Relaxed structures from a DFT study of the gas-phase abstraction ZrCl4 + CH3 → ZrCl3 + CH3Cl

They can include metastable forms and fragments. Learned potentials proposed many of the starting structures.

A free molecule (3 Cl and 1 Zr atoms, doublet), relaxed in ωB97X-D3(BJ):
4
pbc="F F F"
Zr 0 0 0.001
Cl 0.516 -0.616 2.187
Cl -2.149 -0.342 -0.831
Cl 1.633 0.958 -1.356

The reactants' complex (1 C, 4 Cl, 3 H and 1 Zr atoms, doublet), relaxed in ωB97X-D3(BJ):
9
pbc="F F F"
Zr -0.614 -0.285 -1.051
Cl -1.785 1.568 -0.263
Cl -1.742 -0.819 -3
Cl -0.839 -2.227 0.216
Cl 1.541 0.156 -1.81
C 0.816 0.382 1.403
H 1.104 1.392 1.101
H 1.555 -0.421 1.329
H -0.036 0.255 2.075
